Relaxed surfaces of CsRe2O6 (Cmmm)

Miller indices refer to the conventional cell with roughly a = 3.8 Å, b = 19.0 Å, c = 3.8 Å. A slab's termination, or an adsorbate's site, needn't be the most stable one. Unless it was free, the lattice is the bulk crystal's, which may come from another functional.

A (010) slab (8 Cs, 48 O and 16 Re atoms), relaxed in r2SCAN:
72
Lattice="7.648 0 0 0 7.529 0 0 0 35.2416" pbc="T T F"
Cs 1.912 1.882 8.709
Cs 5.736 5.647 8.709
O 0 0 9.808
O 3.824 0 9.808
O 0 3.765 9.808
O 3.824 3.765 9.808
Re 0 0 11.575
Re 3.824 0 11.575
Re 0 3.765 11.575
Re 3.824 3.765 11.575
O 0.05 1.882 11.657
O 3.774 1.882 11.657
O 3.874 5.647 11.657
O 7.598 5.647 11.657
O 5.736 0.043 12.104
O 5.736 3.721 12.104
O 1.912 3.808 12.104
O 1.912 7.486 12.104
O 0 0 13.717
O 3.824 0 13.717
O 0 3.765 13.717
O 3.824 3.765 13.717
O 1.912 1.882 14.138
O 5.736 5.647 14.138
Re 1.912 0.002 14.246
O 5.736 1.882 14.191
Re 1.912 3.763 14.246
Re 5.736 3.766 14.246
O 1.912 5.647 14.191
Re 5.736 7.527 14.246
O 1.912 0.025 16.016
O 1.912 3.739 16.016
O 5.736 3.79 16.016
O 5.736 7.504 16.016
Cs 3.833 1.882 17.621
Cs 7.639 1.882 17.621
Cs 0.009 5.647 17.621
Cs 3.815 5.647 17.621
O 1.912 0.025 19.226
O 1.912 3.739 19.226
O 5.736 3.79 19.226
O 5.736 7.504 19.226
Re 1.912 0.002 20.995
Re 1.912 3.763 20.995
Re 5.736 3.766 20.995
Re 5.736 7.527 20.995
O 1.912 1.882 21.104
O 5.736 1.882 21.051
O 1.912 5.647 21.051
O 5.736 5.647 21.104
O 0 0 21.525
O 3.824 0 21.525
O 0 3.765 21.525
O 3.824 3.765 21.525
O 5.736 0.043 23.138
O 5.736 3.721 23.138
O 1.912 3.808 23.138
O 1.912 7.486 23.138
O 0.05 1.882 23.585
O 3.774 1.882 23.585
O 3.874 5.647 23.585
O 7.598 5.647 23.585
Re 0 0 23.667
Re 3.824 0 23.667
Re 0 3.765 23.667
Re 3.824 3.765 23.667
O 0 0 25.434
O 3.824 0 25.434
O 0 3.765 25.434
O 3.824 3.765 25.434
Cs 1.912 1.882 26.532
Cs 5.736 5.647 26.532

A (010) slab (4 Cs, 24 O and 8 Re atoms), relaxed in r2SCAN:
36
Lattice="3.824 0 0 0 7.529 0 0 0 33.6377" pbc="T T F"
O 1.912 1.882 8.386
O 1.912 5.647 8.386
O 0 0 8.637
O 0 3.765 8.637
Re 1.912 0 8.793
Re 1.912 3.765 8.793
O 1.912 0 10.55
O 1.912 3.765 10.55
Cs 0 1.882 12.154
Cs 0 5.647 12.154
O 1.912 0 13.71
O 1.912 3.765 13.71
Re 1.912 0 15.485
Re 1.912 3.765 15.485
O 1.912 1.882 15.562
O 1.912 5.647 15.562
O 0 0 16.012
O 0 3.765 16.012
O 1.912 0 17.625
O 1.912 3.765 17.625
O 0 1.882 18.075
O 0 5.647 18.075
Re 0 0 18.152
Re 0 3.765 18.152
O 0 0 19.927
O 0 3.765 19.927
Cs 1.912 1.882 21.484
Cs 1.912 5.647 21.484
O 0 0 23.087
O 0 3.765 23.087
Re 0 0 24.845
Re 0 3.765 24.845
O 1.912 0 25.001
O 1.912 3.765 25.001
O 0 1.882 25.252
O 0 5.647 25.252

A (150) slab (8 Cs, 48 O and 16 Re atoms), relaxed in r2SCAN with the first 28 atoms held:
72
Lattice="7.529 0 0 0 13.4288 0 0 0 26.6802" pbc="T T F"
O 0 1.13 11.8
O 3.765 1.13 11.8
O 0 6.597 11.897
O 3.765 6.597 11.897
Cs 1.882 12.068 11.997
Cs 5.647 12.068 11.997
O 0 4.109 12.098
O 3.765 4.109 12.098
O 0 9.577 12.195
O 3.765 9.577 12.195
Re 0 2.372 13.059
O 1.882 2.431 13.119
Re 3.765 2.372 13.059
O 5.647 2.431 13.119
Re 0 5.612 13.621
O 1.882 5.553 13.561
Re 3.765 5.612 13.621
O 5.647 5.553 13.561
O 0 11.836 14.485
O 3.765 11.836 14.485
O 0 3.875 14.582
O 3.765 3.875 14.582
Cs 1.882 9.345 14.683
Cs 5.647 9.345 14.683
O 0 1.387 14.783
O 3.765 1.387 14.783
O 0 6.854 14.88
O 3.765 6.854 14.88
O 0 13.014 8.222
O 3.765 13.014 8.224
O 1.882 11.225 8.593
O 5.647 11.225 8.593
Re 0 11.321 8.585
Re 3.765 11.321 8.585
Cs 1.882 1.637 9.199
Cs 5.647 1.637 9.199
O 0 3.935 9.175
O 3.765 3.935 9.175
O 0 9.608 9.42
O 3.765 9.607 9.42
O 0 6.84 9.554
O 3.765 6.841 9.554
Re 0 5.2 10.356
O 1.882 5.201 10.445
Re 3.765 5.2 10.356
O 5.647 5.201 10.445
Re 0 8.419 10.843
O 1.882 8.356 10.833
Re 3.765 8.419 10.843
O 5.647 8.356 10.833
Re 0 12.994 15.837
Re 3.765 12.994 15.837
O 1.882 13.057 15.847
O 5.647 13.057 15.847
O 1.882 2.783 16.235
O 5.647 2.783 16.235
Re 0 2.785 16.324
Re 3.765 2.785 16.324
O 0 1.144 17.126
O 3.765 1.144 17.126
O 0 11.805 17.26
O 3.765 11.806 17.261
O 0 4.049 17.505
O 3.765 4.049 17.505
Cs 1.882 6.348 17.481
Cs 5.647 6.348 17.481
Re 0 10.092 18.095
Re 3.765 10.092 18.095
O 1.882 10.188 18.087
O 5.647 10.188 18.087
O 0 8.399 18.458
O 3.765 8.399 18.456

A (170) slab (10 Cs, 60 O and 20 Re atoms), relaxed in r2SCAN with the first 36 atoms held:
90
Lattice="7.529 0 0 0 16.3729 0 0 0 27.3932" pbc="T T F"
O 0 6.304 11.599
O 3.765 6.304 11.599
Re 0 1.946 12.053
Re 3.765 1.946 12.053
O 1.882 1.994 12.121
O 5.647 1.994 12.121
O 0 9.194 12.381
O 3.765 9.194 12.381
Cs 1.882 11.684 12.595
Cs 5.647 11.684 12.595
O 0 14.174 12.809
O 3.765 14.174 12.809
Re 0 5.049 13.138
O 1.882 5.001 13.069
Re 3.765 5.049 13.138
O 5.647 5.001 13.069
O 0 0.691 13.592
O 3.765 0.691 13.592
O 0 3.178 13.802
O 3.765 3.178 13.802
Re 0 15.193 14.255
O 1.882 15.241 14.324
Re 3.765 15.193 14.255
O 5.647 15.241 14.324
O 0 6.068 14.584
O 3.765 6.068 14.584
Cs 1.882 8.558 14.798
Cs 5.647 8.558 14.798
O 0 11.048 15.012
O 3.765 11.048 15.012
Re 0 1.923 15.34
O 1.882 1.875 15.272
Re 3.765 1.923 15.34
O 5.647 1.875 15.272
O 0 13.938 15.794
O 3.765 13.938 15.794
Cs 1.881 2.009 8.317
O 3.822 4.135 8.478
O 7.472 4.136 8.477
O 0.009 13.256 8.917
O 3.755 13.256 8.917
O 1.882 11.434 9.098
O 5.647 11.447 9.096
Re 0.001 11.53 9.095
Re 3.765 11.53 9.095
O 0.012 6.94 9.331
O 3.753 6.939 9.331
O 3.769 9.717 9.677
O 7.525 9.717 9.677
Re 3.777 5.175 9.844
Re 7.517 5.175 9.843
O 1.882 5.137 9.912
O 5.647 5.214 9.969
Cs 5.647 15.032 10.36
Cs 1.882 14.902 10.51
O 0.035 0.922 10.612
O 3.73 0.922 10.611
O 1.882 8.222 10.834
O 5.647 8.211 10.829
Re 0.001 8.275 10.853
Re 3.764 8.275 10.854
O 3.766 3.832 11.386
O 7.528 3.832 11.386
O 0.001 0.038 16.007
O 3.763 0.038 16.007
Re -0.001 11.967 16.54
Re 3.765 11.967 16.54
O 1.882 12.031 16.564
O 5.647 12.02 16.559
O 3.799 2.947 16.782
O 7.494 2.947 16.782
Cs 5.647 5.34 16.883
Cs 1.882 5.21 17.033
O 1.882 15.028 17.425
Re 0.012 15.067 17.55
Re 3.752 15.067 17.55
O 5.647 15.105 17.481
O 0.004 10.525 17.716
O 3.76 10.525 17.716
O 3.776 13.303 18.062
O 7.517 13.302 18.062
Re -0.001 8.712 18.298
Re 3.764 8.712 18.298
O 1.882 8.795 18.297
O 5.647 8.808 18.295
O 3.774 6.986 18.476
O 7.52 6.986 18.476
O 0.057 16.106 18.917
O 3.707 16.107 18.915
Cs 5.648 1.86 19.077
